Relaxed point defects in SnHf2GeO8 (I-42m)

Each is one defect in a periodic cell, named by the atoms that it adds and removes. Nearby atoms may have rearranged, and its site needn't be the most stable one. Unless it was free, the lattice is the bulk crystal's, which may come from another functional.

O in place of one Hf atom (Ge8Hf15O65Sn8, charge -2), loosely relaxed in r2SCAN:
96
Lattice="-9.9677 0 0 0 -9.9677 0 -4.9838 -4.9838 10.4255" pbc="T T T"
Sn -4.966 -9.94 0.036
Ge -7.548 -7.513 0.035
Sn -5.025 -5.016 0
Ge -2.452 -7.523 0.139
Ge -2.466 -2.593 0.068
O -1.634 -8.971 0.799
O -6.305 -8.476 0.912
O -3.651 -6.432 0.945
O -8.479 -6.256 0.901
O -1.52 -3.915 0.913
O -6.394 -3.575 0.928
O -8.611 -1.58 0.966
O -3.536 -1.473 0.999
O -8.798 -9.021 1.323
O -4.016 -9.03 1.712
O -5.997 -5.949 1.701
O -9.101 -4.1 1.736
O -4.042 -4.019 1.693
O -0.991 -1.168 1.654
O -5.991 -0.95 1.684
O -1.295 -6.506 1.81
Hf -2.441 -10.027 2.537
Hf -7.538 -9.841 2.568
Hf -4.984 -7.457 2.57
Hf -7.546 -5.066 2.636
Hf -5.013 -2.479 2.614
O -10.562 -7.466 2.659
Hf -2.526 -4.975 2.693
Hf -9.851 -2.493 2.673
O -11.525 -8.268 3.384
O -3.462 -11.492 3.542
O -8.394 -11.401 3.539
O -6.489 -8.39 3.508
O -6.545 -3.486 3.514
O -11.497 -3.385 3.482
O -3.564 -6.473 3.578
O -8.579 -6.164 3.935
O -11.023 -10.919 4.225
O -3.895 -3.917 4.23
O -5.979 -11.067 4.304
O -8.725 -8.946 4.279
O -3.786 -8.906 4.272
O -6.056 -6.067 4.269
O -8.972 -3.688 4.34
O -11.349 -5.789 4.425
Ge -9.895 -5.027 5.14
Sn -7.437 -12.407 5.217
Ge -9.898 -9.908 5.194
Ge -4.919 -9.942 5.217
Sn -12.468 -7.396 5.24
Sn -7.517 -7.441 5.205
Ge -4.978 -4.98 5.183
Sn -12.389 -2.481 5.188
O -11.009 -8.809 6.079
O -6.02 -8.834 6.119
O -6.016 -3.85 6.12
O -8.869 -11.025 6.166
O -3.854 -11.034 6.16
O -3.954 -6.062 6.186
O -10.954 -3.852 6.173
O -8.992 -6.003 6.357
O -3.449 -3.48 6.788
O -11.437 -11.44 6.853
O -6.467 -11.445 6.924
O -3.474 -8.453 6.89
O -8.458 -8.432 6.896
O -6.534 -6.465 6.898
O -8.38 -3.424 6.922
O -11.53 -6.513 6.965
Hf -9.958 -12.474 7.819
Hf -4.951 -12.503 7.786
Hf -12.459 -9.977 7.8
Hf -7.508 -9.959 7.818
Hf -5.01 -7.469 7.81
Hf -12.449 -4.937 7.812
Hf -9.964 -7.421 7.86
Hf -7.524 -4.96 7.859
O -10.908 -14.01 8.739
O -5.918 -14.042 8.7
O -13.981 -10.949 8.694
O -8.992 -10.928 8.746
O -10.951 -8.982 8.723
O -5.952 -9.033 8.717
O -13.933 -5.984 8.774
O -8.942 -5.973 8.88
O -13.493 -13.477 9.31
O -8.57 -13.476 9.487
O -11.404 -11.409 9.469
O -13.527 -8.591 9.473
O -8.572 -8.559 9.49
O -6.332 -6.55 9.518
O -11.36 -6.396 9.51
O -6.337 -11.457 9.591
Sn -14.889 -10.011 10.37
Ge -12.449 -7.497 10.407
Sn -4.984 -5.051 10.419

O in place of one Hf atom (Ge8Hf15O65Sn8, charge -4), loosely relaxed in r2SCAN:
96
Lattice="-9.9677 0 0 0 -9.9677 0 -4.9838 -4.9838 10.4255" pbc="T T T"
Sn -4.874 -9.918 0.035
Sn -9.934 -5.067 0.01
Sn -5.016 -5.03 0.021
Ge -7.51 -7.564 0.094
Ge -2.337 -7.443 0.117
O -1.479 -8.844 0.819
O -6.147 -8.456 0.862
O -3.654 -6.495 0.924
O -8.37 -6.229 0.896
O -1.336 -3.6 0.906
O -6.303 -3.538 0.917
O -8.502 -1.524 0.943
O -3.446 -1.44 0.976
O -8.627 -8.935 1.288
O -1.181 -6.14 1.338
O -0.823 -1.077 1.591
O -3.918 -9.052 1.75
O -5.932 -5.922 1.736
O -9.015 -4.1 1.737
O -3.94 -4.032 1.678
O -5.906 -0.944 1.678
Hf -2.302 -10.067 2.483
Hf -2.384 -5.089 2.533
Hf -7.47 -9.9 2.595
Hf -4.914 -7.493 2.58
Hf -9.913 -2.558 2.608
Hf -4.972 -2.523 2.604
Hf -7.529 -5.121 2.657
O -6.549 -8.297 3.386
O -11.536 -3.471 3.436
O -8.45 -11.451 3.486
O -3.477 -11.396 3.529
O -10.514 -8.788 3.459
O -6.564 -3.465 3.489
O -1.962 -8.446 3.625
O -3.559 -6.354 3.552
O -8.597 -6.253 3.908
O -11.042 -11.124 4.249
O -6.053 -11.009 4.24
O -6.084 -6.026 4.292
O -11.28 -5.927 4.323
O -4.015 -3.757 4.262
O -8.999 -3.747 4.318
O -4.178 -8.599 4.38
O -8.413 -9.152 4.453
Ge -9.965 -9.86 5.041
Ge -9.934 -5.069 5.116
Sn -7.539 -12.383 5.176
Ge -5.036 -9.907 5.218
Sn -7.501 -7.446 5.206
Ge -5.017 -4.914 5.176
Sn -2.468 -2.489 5.153
Sn -2.586 -7.358 5.281
O -9.011 -11.045 6.143
O -3.904 -10.953 6.128
O -11.033 -8.854 6.114
O -11.046 -3.908 6.114
O -6.104 -3.837 6.123
O -6.116 -8.841 6.196
O -3.962 -5.977 6.176
O -8.999 -5.976 6.35
O -6.502 -11.398 6.79
O -3.501 -3.431 6.786
O -11.543 -11.482 6.89
O -8.48 -8.385 6.943
O -3.489 -8.401 6.933
O -11.546 -6.491 6.94
O -6.534 -6.443 6.891
O -8.427 -3.394 6.92
Hf -5.019 -12.432 7.749
Hf -9.989 -12.4 7.797
Hf -12.472 -9.953 7.813
Hf -7.513 -9.938 7.789
Hf -5.041 -7.437 7.846
Hf -12.438 -4.872 7.779
Hf -7.514 -4.91 7.849
Hf -9.989 -7.406 7.859
O -10.858 -14.008 8.686
O -5.865 -14.024 8.66
O -14.005 -10.928 8.701
O -9.008 -10.902 8.738
O -10.96 -8.97 8.739
O -5.974 -9.005 8.744
O -13.894 -5.97 8.759
O -8.907 -5.986 8.867
O -13.447 -13.467 9.297
O -6.4 -11.479 9.319
O -8.469 -13.507 9.504
O -11.382 -11.421 9.479
O -13.515 -8.596 9.501
O -8.545 -8.57 9.503
O -6.317 -6.452 9.456
O -11.309 -6.392 9.491
Ge -12.398 -7.499 10.388
Ge -7.413 -7.514 10.408
Sn -14.848 -4.978 10.4

O in place of one Hf atom (Ge8Hf15O65Sn8, charge -1, atomic moments summing to 0.9 μB), loosely relaxed in r2SCAN:
96
Lattice="-9.9677 0 0 0 -9.9677 0 -4.9838 -4.9838 10.4255" pbc="T T T"
Sn -5.028 -9.963 0.029
Ge -2.497 -7.56 0.032
Ge -7.462 -2.507 0.003
Ge -2.449 -2.603 0.107
O -1.676 -8.943 0.811
O -6.423 -8.529 0.912
O -8.447 -6.26 0.891
O -1.511 -3.959 0.924
O -6.367 -3.578 0.915
O -3.538 -6.435 0.977
O -8.609 -1.566 0.973
O -3.553 -1.48 1.001
O -9.013 -9.103 1.475
O -1.056 -1.235 1.624
O -4.065 -9.05 1.69
O -5.957 -5.977 1.656
O -9.066 -4.089 1.729
O -4.028 -4.025 1.707
O -6.016 -0.972 1.678
O -1.076 -6.5 1.952
Hf -2.475 -10.061 2.507
Hf -7.575 -9.834 2.556
Hf -4.968 -7.464 2.576
Hf -7.518 -5.082 2.621
Hf -5.032 -2.477 2.61
O -10.464 -7.481 2.67
Hf -2.536 -4.962 2.72
Hf -9.847 -2.496 2.674
O -11.39 -8.268 3.324
O -3.471 -11.505 3.544
O -6.463 -8.409 3.504
O -6.533 -3.499 3.516
O -11.485 -3.397 3.506
O -8.391 -11.415 3.552
O -3.522 -6.509 3.581
O -8.545 -6.21 3.885
O -11.03 -10.903 4.195
O -6.029 -6.072 4.246
O -3.868 -3.946 4.243
O -5.967 -11.081 4.31
O -8.712 -8.951 4.28
O -3.733 -8.917 4.26
O -8.968 -3.711 4.334
O -11.327 -5.822 4.435
Sn -12.406 -12.434 5.2
Sn -7.439 -12.401 5.217
Ge -9.91 -9.901 5.179
Ge -4.91 -9.936 5.199
Sn -7.505 -7.448 5.18
Ge -9.927 -4.986 5.173
Ge -4.999 -4.966 5.188
Sn -2.529 -7.365 5.286
O -11.034 -8.779 6.033
O -6.015 -8.833 6.107
O -6.028 -3.839 6.124
O -8.882 -11.002 6.172
O -3.85 -11.014 6.162
O -3.972 -6.04 6.198
O -10.977 -3.824 6.177
O -8.995 -5.983 6.337
O -11.432 -11.406 6.834
O -3.466 -3.452 6.825
O -8.471 -8.408 6.881
O -3.488 -8.43 6.891
O -6.542 -6.459 6.878
O -8.398 -3.412 6.905
O -6.481 -11.439 6.951
O -11.542 -6.483 6.975
Hf -9.965 -12.458 7.808
Hf -4.976 -12.492 7.82
Hf -12.457 -9.948 7.782
Hf -7.517 -9.923 7.793
Hf -5.033 -7.458 7.813
Hf -9.973 -7.397 7.846
Hf -7.554 -4.966 7.83
Hf -12.488 -4.929 7.831
O -10.949 -13.979 8.742
O -5.97 -14.034 8.714
O -13.939 -10.956 8.703
O -10.929 -8.977 8.69
O -5.946 -9.048 8.714
O -8.938 -10.945 8.774
O -13.971 -5.97 8.779
O -8.97 -5.96 8.873
O -13.53 -13.485 9.379
O -8.63 -13.485 9.449
O -11.343 -11.393 9.437
O -13.512 -8.579 9.473
O -8.554 -8.554 9.499
O -6.352 -6.565 9.51
O -11.386 -6.386 9.504
O -6.255 -11.503 9.656
Ge -12.484 -12.436 10.387
Sn -14.85 -9.991 10.36
Sn -9.962 -9.971 10.417
Sn -5.032 -5.061 10.422

O in place of one Hf atom (Ge8Hf15O65Sn8, charge -3, atomic moments summing to 0.9 μB), loosely relaxed in r2SCAN:
96
Lattice="-9.9677 0 0 0 -9.9677 0 -4.9838 -4.9838 10.4255" pbc="T T T"
Sn -4.932 -9.92 0.028
Sn -9.957 -5.069 0.041
Sn -5.02 -5.012 0.013
Ge -2.45 -2.525 0.004
Ge -7.511 -7.512 0.063
Ge -2.404 -7.436 0.087
O -1.568 -8.858 0.764
O -6.263 -8.495 0.897
O -3.706 -6.496 0.913
O -8.415 -6.258 0.928
O -6.3 -3.551 0.894
O -1.356 -3.596 0.926
O -8.529 -1.548 0.956
O -3.466 -1.426 0.993
O -8.764 -9.001 1.397
O -1.227 -6.114 1.356
O -0.885 -1.08 1.601
O -3.985 -9.041 1.718
O -5.969 -5.946 1.722
O -9.022 -4.099 1.744
O -3.944 -4.031 1.689
O -5.929 -0.974 1.666
Hf -2.374 -10.044 2.466
Hf -7.478 -9.901 2.581
Hf -4.929 -7.464 2.58
Hf -2.379 -5.029 2.573
Hf -9.881 -2.526 2.596
Hf -4.96 -2.514 2.606
Hf -7.549 -5.131 2.672
O -10.615 -8.702 3.158
O -1.857 -8.187 3.337
O -8.412 -11.466 3.518
O -3.446 -11.422 3.542
O -6.471 -8.384 3.469
O -3.536 -6.377 3.55
O -6.522 -3.496 3.49
O -11.488 -3.41 3.481
O -8.556 -6.308 3.906
O -11.023 -10.958 4.233
O -5.994 -11.047 4.25
O -3.949 -8.739 4.336
O -6.042 -6.062 4.281
O -11.265 -5.871 4.347
O -8.945 -3.779 4.316
O -3.953 -3.787 4.267
O -8.522 -9.117 4.395
Sn -12.416 -12.429 5.18
Sn -7.466 -12.428 5.172
Ge -9.893 -9.922 5.192
Ge -4.974 -9.925 5.202
Sn -7.482 -7.479 5.21
Ge -9.926 -5.028 5.166
Ge -4.992 -4.928 5.16
Sn -2.556 -7.329 5.285
O -11 -8.746 5.981
O -6.069 -3.857 6.119
O -10.999 -3.849 6.142
O -8.939 -11.079 6.187
O -3.874 -10.967 6.163
O -6.056 -8.844 6.158
O -3.951 -5.982 6.183
O -8.993 -5.985 6.359
O -6.479 -11.414 6.796
O -3.471 -3.419 6.825
O -11.479 -11.417 6.868
O -8.478 -8.432 6.923
O -3.47 -8.401 6.937
O -11.534 -6.461 6.945
O -6.535 -6.469 6.889
O -8.402 -3.417 6.916
Hf -5.023 -12.454 7.77
Hf -9.962 -12.436 7.811
Hf -12.513 -9.97 7.843
Hf -7.494 -9.971 7.81
Hf -12.47 -4.893 7.815
Hf -5.035 -7.452 7.853
Hf -9.979 -7.4 7.852
Hf -7.515 -4.949 7.856
O -10.903 -13.993 8.714
O -5.888 -14.032 8.662
O -14.016 -10.956 8.743
O -9.017 -10.897 8.742
O -10.964 -8.971 8.673
O -5.973 -9.013 8.747
O -13.923 -5.976 8.777
O -8.932 -5.978 8.878
O -6.431 -11.474 9.321
O -13.482 -13.489 9.363
O -8.543 -13.478 9.476
O -11.401 -11.397 9.478
O -13.524 -8.61 9.508
O -8.562 -8.556 9.508
O -6.344 -6.458 9.458
O -11.338 -6.393 9.484
Ge -12.412 -7.505 10.393
Sn -14.896 -4.985 10.42

O in place of one Hf atom (Ge8Hf15O65Sn8, charge +1, atomic moments summing to 2.6 μB), loosely relaxed in r2SCAN:
96
Lattice="-9.9677 0 0 0 -9.9677 0 -4.9838 -4.9838 10.4255" pbc="T T T"
Ge -7.461 -2.486 0.003
Ge -2.403 -2.563 0.176
O -1.636 -8.944 0.799
O -8.434 -6.278 0.915
O -6.399 -3.583 0.935
O -8.707 -1.571 0.94
O -6.473 -8.53 0.974
O -3.488 -6.445 0.984
O -1.496 -3.991 0.953
O -3.629 -1.447 0.954
O -1.211 -1.393 1.55
O -9.067 -9.493 1.607
O -5.904 -5.936 1.621
O -4.068 -9.041 1.673
O -9.028 -4.032 1.688
O -4.009 -4.005 1.709
O -6.045 -0.995 1.655
O -1.015 -6.427 1.974
Hf -2.478 -10.048 2.494
Hf -4.935 -7.434 2.534
O -10.463 -7.512 2.561
Hf -7.441 -4.986 2.558
Hf -4.997 -2.463 2.585
Hf -7.4 -9.887 2.72
Hf -2.525 -4.946 2.734
Hf -9.88 -2.489 2.665
O -11.372 -8.227 3.295
O -3.474 -11.48 3.54
O -6.503 -3.433 3.51
O -8.387 -11.484 3.58
O -6.364 -8.383 3.57
O -3.551 -6.473 3.592
O -11.465 -3.389 3.569
O -8.51 -6.402 3.659
O -11.005 -10.853 4.129
O -6.122 -5.966 4.237
O -6.017 -10.954 4.266
O -8.645 -8.958 4.292
O -3.664 -8.914 4.252
O -8.886 -3.921 4.261
O -3.865 -3.914 4.26
O -11.32 -5.819 4.419
Sn -12.452 -12.406 5.218
Sn -7.439 -12.413 5.232
Ge -9.896 -9.891 5.162
Ge -4.878 -9.895 5.18
Sn -7.437 -7.463 5.213
Ge -5 -4.952 5.192
Ge -10.015 -4.924 5.235
Sn -12.485 -7.351 5.283
O -10.976 -8.727 6.016
O -5.964 -8.81 6.126
O -6.034 -3.822 6.123
O -8.898 -11 6.172
O -3.887 -11.018 6.158
O -8.929 -6.025 6.152
O -3.964 -6.033 6.184
O -11 -3.783 6.211
O -11.437 -11.374 6.807
O -6.495 -11.436 6.936
O -8.423 -8.406 6.885
O -3.443 -8.42 6.889
O -6.512 -6.453 6.854
O -11.489 -6.424 6.945
O -8.451 -3.429 6.858
O -3.462 -3.436 6.879
Hf -4.989 -12.462 7.829
Hf -9.977 -12.421 7.816
Hf -12.446 -9.939 7.804
Hf -7.492 -9.915 7.815
Hf -5.02 -7.481 7.799
Hf -9.957 -7.431 7.804
Hf -7.548 -4.969 7.774
Hf -12.489 -4.933 7.854
O -5.999 -14.021 8.68
O -13.908 -10.963 8.725
O -5.911 -9.061 8.726
O -10.904 -8.968 8.699
O -10.992 -13.922 8.783
O -8.92 -10.94 8.788
O -13.977 -5.977 8.76
O -9.016 -5.925 8.754
O -8.627 -13.493 9.432
O -11.33 -11.379 9.429
O -13.599 -13.506 9.486
O -13.496 -8.564 9.47
O -8.505 -8.531 9.528
O -6.381 -6.554 9.462
O -11.41 -6.358 9.5
O -6.231 -11.519 9.64
Sn -5.095 -5.072 10.311
Sn -10.013 -14.942 10.423
Ge -7.471 -12.554 10.424
Ge -12.46 -12.427 10.376
Sn -14.839 -9.991 10.368
Sn -9.909 -9.934 10.404

O in place of one Ge atom (Ge7Hf16O65Sn8, charge +2, atomic moments summing to 1.7 μB), loosely relaxed in r2SCAN:
96
Lattice="-9.9677 0 0 0 -9.9677 0 -4.9838 -4.9838 10.4255" pbc="T T T"
Ge -2.527 -7.476 0.01
Sn -0.032 -5.009 0.001
Ge -2.51 -2.496 0.047
Sn -5.019 -0.001 0
Sn -0.013 -0.031 0.022
O -3.588 -6.378 0.947
O -6.39 -3.597 0.88
O -8.575 -1.465 0.94
O -6.425 -8.558 0.954
O -1.45 -8.569 0.956
O -8.581 -6.432 0.955
O -1.419 -3.562 0.995
O -3.574 -1.396 0.991
O -4.035 -8.962 1.639
O -5.982 -5.97 1.639
O -8.97 -4.026 1.633
O -9.011 -9.013 1.656
O -1.002 -5.95 1.66
O -3.992 -3.974 1.69
O -5.981 -0.993 1.651
O -0.979 -0.972 1.811
Hf -7.479 -9.953 2.6
Hf -2.54 -9.896 2.59
Hf -9.971 -7.47 2.576
Hf -5.002 -7.453 2.583
Hf -7.459 -4.992 2.582
Hf -2.459 -4.913 2.625
Hf -9.883 -2.516 2.582
Hf -4.937 -2.444 2.617
O -6.478 -8.463 3.55
O -11.535 -8.363 3.524
O -8.48 -6.469 3.545
O -3.515 -6.425 3.519
O -6.475 -3.467 3.497
O -3.398 -11.451 3.594
O -8.464 -11.44 3.577
O -11.443 -3.33 3.617
O -8.793 -8.684 4.146
O -3.918 -8.872 4.239
O -11.081 -5.978 4.238
O -6.01 -11.061 4.253
O -6.083 -6.062 4.267
O -8.869 -3.917 4.253
O -3.906 -3.895 4.285
O -11.035 -10.702 4.468
Sn -2.568 -7.403 5.14
Ge -4.957 -9.971 5.214
O -10.288 -9.921 5.229
Ge -9.954 -4.984 5.216
Ge -4.994 -4.991 5.208
Sn -7.422 -2.519 5.158
Sn -7.433 -7.464 5.264
Sn -2.573 -2.574 5.295
O -11.037 -9.082 5.986
O -3.914 -6.077 6.15
O -3.919 -11.063 6.195
O -6.013 -8.885 6.176
O -8.883 -6.07 6.173
O -11.068 -3.983 6.202
O -6.074 -3.916 6.153
O -8.763 -11.255 6.279
O -3.415 -8.49 6.849
O -11.46 -6.625 6.826
O -11.515 -11.549 6.863
O -6.471 -11.489 6.88
O -8.454 -8.508 6.858
O -6.485 -6.514 6.923
O -8.478 -3.516 6.882
O -3.502 -3.539 6.921
Hf -9.984 -12.487 7.839
Hf -12.515 -10.049 7.839
Hf -7.484 -10.007 7.829
Hf -9.901 -7.48 7.831
Hf -4.956 -7.54 7.821
Hf -12.439 -5.066 7.821
Hf -5.009 -12.505 7.854
Hf -7.475 -5 7.851
O -10.953 -9.014 8.631
O -13.972 -6.013 8.747
O -10.972 -14 8.769
O -5.983 -13.998 8.78
O -14.002 -10.995 8.792
O -9.014 -10.952 8.768
O -5.986 -9 8.783
O -8.981 -5.975 8.794
O -13.544 -8.594 9.441
O -11.398 -6.419 9.439
O -13.56 -13.582 9.483
O -8.581 -13.535 9.471
O -11.422 -11.394 9.458
O -6.423 -11.407 9.473
O -8.577 -8.536 9.492
O -6.4 -6.399 9.548
Ge -12.49 -12.486 10.415
Sn -9.977 -9.964 10.406
Ge -12.473 -7.502 10.386

O in place of one Ge atom (Ge7Hf16O65Sn8, charge -2), loosely relaxed in r2SCAN:
96
Lattice="-9.9677 0 0 0 -9.9677 0 -4.9838 -4.9838 10.4255" pbc="T T T"
Ge -7.475 -7.463 0.044
Ge -2.478 -7.482 0.04
Sn -5.028 -4.994 0.003
Sn -0.041 -4.961 0.007
O -1.341 -8.541 0.925
O -6.442 -3.595 0.909
O -1.483 -3.588 0.938
O -8.503 -1.379 0.934
O -6.373 -8.548 0.951
O -8.594 -6.397 0.952
O -3.606 -6.445 0.972
O -3.545 -1.434 0.963
O -1.028 -5.986 1.635
O -5.964 -1.004 1.641
O -0.959 -0.982 1.578
O -8.966 -8.992 1.741
O -4.001 -9.019 1.677
O -6.009 -5.99 1.683
O -9.047 -3.983 1.678
O -4.057 -4.039 1.668
Hf -7.464 -10.045 2.6
Hf -10.008 -7.487 2.622
Hf -5.013 -7.528 2.617
Hf -7.537 -4.969 2.596
Hf -2.532 -5.021 2.576
Hf -5.022 -2.527 2.593
Hf -2.456 -10.075 2.654
Hf -10.062 -2.438 2.69
O -6.599 -8.461 3.537
O -11.597 -8.43 3.452
O -8.473 -6.469 3.517
O -3.532 -6.478 3.549
O -11.468 -3.643 3.537
O -6.531 -3.466 3.538
O -8.51 -11.455 3.561
O -3.699 -11.418 3.568
O -11.275 -11.244 4.032
O -6.156 -11.006 4.275
O -3.981 -8.858 4.267
O -11.04 -6.107 4.259
O -6.083 -6.061 4.281
O -8.891 -3.925 4.278
O -3.926 -3.89 4.263
O -9.109 -8.591 4.406
Sn -7.511 -12.45 5.232
Ge -4.984 -10.017 5.218
O -9.963 -9.418 5.21
Sn -2.501 -7.468 5.165
Ge -9.966 -5.018 5.214
Ge -4.984 -4.991 5.215
Sn -12.423 -2.483 5.188
Sn -7.46 -7.463 5.258
O -10.811 -8.588 6.011
O -3.884 -6.067 6.143
O -11.048 -3.927 6.145
O -3.805 -11.009 6.151
O -5.97 -8.834 6.151
O -8.894 -6.112 6.165
O -6.042 -3.88 6.161
O -8.651 -11.25 6.399
O -11.422 -11.458 6.866
O -6.256 -11.398 6.854
O -3.359 -8.464 6.886
O -11.459 -6.472 6.907
O -6.43 -6.468 6.875
O -8.473 -3.653 6.881
O -3.439 -3.472 6.883
O -8.33 -8.432 6.97
Hf -9.871 -12.413 7.734
Hf -4.944 -12.492 7.828
Hf -12.47 -10.051 7.828
Hf -7.515 -10.076 7.782
Hf -9.923 -7.491 7.798
Hf -4.949 -7.529 7.801
Hf -12.397 -4.973 7.828
Hf -7.436 -5.021 7.852
O -10.888 -13.952 8.745
O -10.965 -8.995 8.679
O -5.965 -9.015 8.742
O -13.93 -5.986 8.739
O -5.911 -14.001 8.753
O -13.976 -10.97 8.784
O -9.015 -10.954 8.848
O -8.943 -5.988 8.789
O -13.493 -13.56 9.513
O -8.485 -13.556 9.483
O -6.434 -11.393 9.46
O -11.44 -11.343 9.493
O -13.562 -8.545 9.471
O -8.62 -8.547 9.496
O -11.348 -6.396 9.474
O -6.367 -6.438 9.453
Sn -9.93 -14.933 10.417
Ge -12.464 -7.462 10.385
Ge -7.49 -7.48 10.383
Sn -14.91 -4.991 10.421

O in place of one Ge atom (Ge7Hf16O65Sn8, charge -4), loosely relaxed in r2SCAN:
96
Lattice="-9.9677 0 0 0 -9.9677 0 -4.9838 -4.9838 10.4255" pbc="T T T"
Sn -5.006 -9.963 0.007
Ge -2.464 -7.528 0.022
Sn -4.955 -4.963 0.037
Ge -7.487 -2.496 0.034
Ge -2.505 -2.534 0.042
Sn -0.023 -0.058 0.003
O -1.434 -8.678 0.929
O -6.414 -8.541 0.946
O -1.395 -3.636 0.91
O -3.603 -1.437 0.944
O -8.499 -6.421 0.952
O -3.496 -6.421 0.984
O -6.37 -3.533 0.978
O -8.594 -1.446 0.961
O -9.022 -9.03 1.604
O -4.008 -8.97 1.646
O -0.916 -6.021 1.649
O -5.909 -5.941 1.691
O -8.938 -4.018 1.654
O -3.967 -3.998 1.699
O -1.014 -1.089 1.668
O -5.973 -0.946 1.712
Hf -2.425 -9.936 2.623
Hf -4.936 -7.483 2.613
Hf -2.439 -5.08 2.577
Hf -7.426 -4.947 2.621
Hf -4.956 -2.441 2.637
Hf -7.535 -9.887 2.677
Hf -9.883 -7.541 2.689
Hf -9.935 -2.527 2.65
O -1.676 -8.187 3.391
O -8.381 -11.482 3.522
O -3.391 -11.494 3.525
O -6.38 -8.447 3.529
O -8.506 -6.317 3.541
O -11.418 -3.659 3.47
O -3.572 -6.396 3.621
O -6.462 -3.448 3.562
O -8.748 -8.701 4.075
O -11.116 -10.202 4.217
O -5.983 -11.047 4.298
O -3.903 -8.869 4.276
O -11.055 -6.055 4.311
O -6.129 -6.019 4.293
O -8.873 -3.853 4.287
O -3.927 -3.853 4.314
O -10.834 -11.608 4.41
Sn -12.452 -7.478 5.242
Sn -7.543 -7.49 5.186
Ge -9.964 -4.951 5.208
Ge -4.995 -4.98 5.223
Sn -7.484 -12.396 5.251
Ge -4.956 -9.933 5.278
Sn -12.476 -2.529 5.251
O -3.844 -11.045 6.146
O -6.159 -8.9 6.126
O -8.923 -6.085 6.142
O -3.947 -6.08 6.185
O -11.045 -3.872 6.157
O -6.069 -3.891 6.176
O -8.708 -11.184 6.369
O -11.254 -8.673 6.392
O -6.335 -11.43 6.906
O -3.696 -8.539 6.867
O -8.488 -8.438 6.893
O -6.531 -6.506 6.886
O -11.485 -6.332 6.923
O -8.494 -3.608 6.891
O -3.485 -3.49 6.903
O -11.501 -11.482 6.951
Hf -7.557 -10.002 7.729
Hf -10.052 -7.519 7.746
Hf -9.9 -12.371 7.75
Hf -12.394 -9.887 7.752
Hf -5.055 -7.49 7.843
Hf -7.518 -5.024 7.845
Hf -4.963 -12.465 7.868
Hf -12.457 -4.937 7.889
O -5.973 -9.05 8.733
O -5.954 -14.025 8.75
O -10.934 -13.917 8.772
O -13.917 -10.952 8.765
O -10.937 -8.97 8.846
O -13.998 -5.976 8.773
O -9.04 -5.981 8.758
O -8.953 -10.954 8.86
O -8.525 -13.557 9.48
O -13.526 -13.539 9.48
O -6.33 -11.486 9.505
O -11.332 -11.348 9.506
O -8.549 -8.574 9.494
O -13.523 -8.545 9.478
O -11.441 -6.356 9.519
O -6.429 -6.444 9.491
Ge -12.427 -12.445 10.385
Sn -14.922 -10.01 10.41

O in place of one Ge atom (Ge7Hf16O65Sn8, charge +1, atomic moments summing to 0.9 μB), loosely relaxed in r2SCAN:
96
Lattice="-9.9677 0 0 0 -9.9677 0 -4.9838 -4.9838 10.4255" pbc="T T T"
Sn -5.017 -9.965 0.004
Ge -2.526 -7.479 0.012
Ge -2.513 -2.497 0.048
Sn -0.016 -0.03 0.017
O -1.445 -8.575 0.947
O -8.578 -6.425 0.95
O -3.585 -6.376 0.947
O -6.388 -3.587 0.885
O -8.577 -1.458 0.938
O -6.417 -8.551 0.953
O -1.42 -3.567 0.988
O -3.579 -1.395 0.987
O -4.029 -8.957 1.645
O -5.978 -5.963 1.649
O -8.97 -4.02 1.634
O -9.006 -9.007 1.655
O -0.999 -5.949 1.663
O -3.989 -3.971 1.695
O -5.982 -0.985 1.662
O -0.979 -0.974 1.798
Hf -7.491 -9.955 2.61
Hf -2.529 -9.892 2.593
Hf -9.958 -7.465 2.585
Hf -5.004 -7.452 2.589
Hf -7.464 -4.987 2.589
Hf -2.459 -4.917 2.627
Hf -9.887 -2.514 2.582
Hf -4.94 -2.442 2.621
O -6.486 -8.463 3.548
O -11.538 -8.349 3.504
O -8.475 -6.453 3.538
O -3.516 -6.425 3.521
O -6.474 -3.468 3.505
O -8.462 -11.452 3.572
O -3.4 -11.449 3.591
O -11.448 -3.329 3.607
O -3.92 -8.872 4.241
O -8.805 -8.702 4.152
O -11.08 -5.977 4.244
O -6.011 -11.067 4.261
O -6.08 -6.065 4.269
O -8.873 -3.907 4.258
O -3.904 -3.894 4.287
O -11.048 -10.704 4.458
Sn -2.553 -7.411 5.141
Ge -4.958 -9.972 5.217
O -10.292 -9.915 5.222
Ge -9.947 -4.985 5.219
Ge -4.99 -4.995 5.209
Sn -7.435 -2.522 5.171
Sn -7.45 -7.469 5.256
Sn -2.563 -2.57 5.297
O -11.045 -9.056 5.982
O -3.908 -6.083 6.148
O -3.915 -11.067 6.191
O -6.02 -8.887 6.17
O -8.889 -6.088 6.169
O -11.067 -3.98 6.196
O -6.073 -3.919 6.151
O -8.764 -11.248 6.281
O -11.464 -6.623 6.839
O -11.511 -11.552 6.873
O -6.471 -11.492 6.884
O -8.454 -8.503 6.865
O -3.421 -8.498 6.85
O -6.481 -6.516 6.915
O -8.478 -3.541 6.89
O -3.503 -3.543 6.918
Hf -9.971 -12.488 7.827
Hf -5.007 -12.507 7.848
Hf -12.504 -10.051 7.835
Hf -7.49 -10.008 7.819
Hf -9.905 -7.484 7.829
Hf -4.956 -7.541 7.814
Hf -12.439 -5.065 7.819
Hf -7.477 -5.009 7.845
O -10.953 -9.013 8.64
O -13.973 -6.014 8.744
O -10.971 -13.998 8.765
O -5.982 -14.002 8.771
O -13.998 -10.996 8.785
O -9.011 -10.955 8.77
O -5.983 -9.006 8.773
O -8.985 -5.979 8.79
O -13.545 -8.594 9.447
O -11.401 -6.411 9.449
O -13.559 -13.581 9.485
O -8.581 -13.539 9.478
O -11.419 -11.387 9.465
O -6.42 -11.41 9.476
O -8.578 -8.541 9.498
O -6.404 -6.404 9.544
Ge -12.488 -12.483 10.413
Sn -9.978 -9.963 10.41
Sn -5.014 -9.994 10.424
Ge -12.475 -7.499 10.388
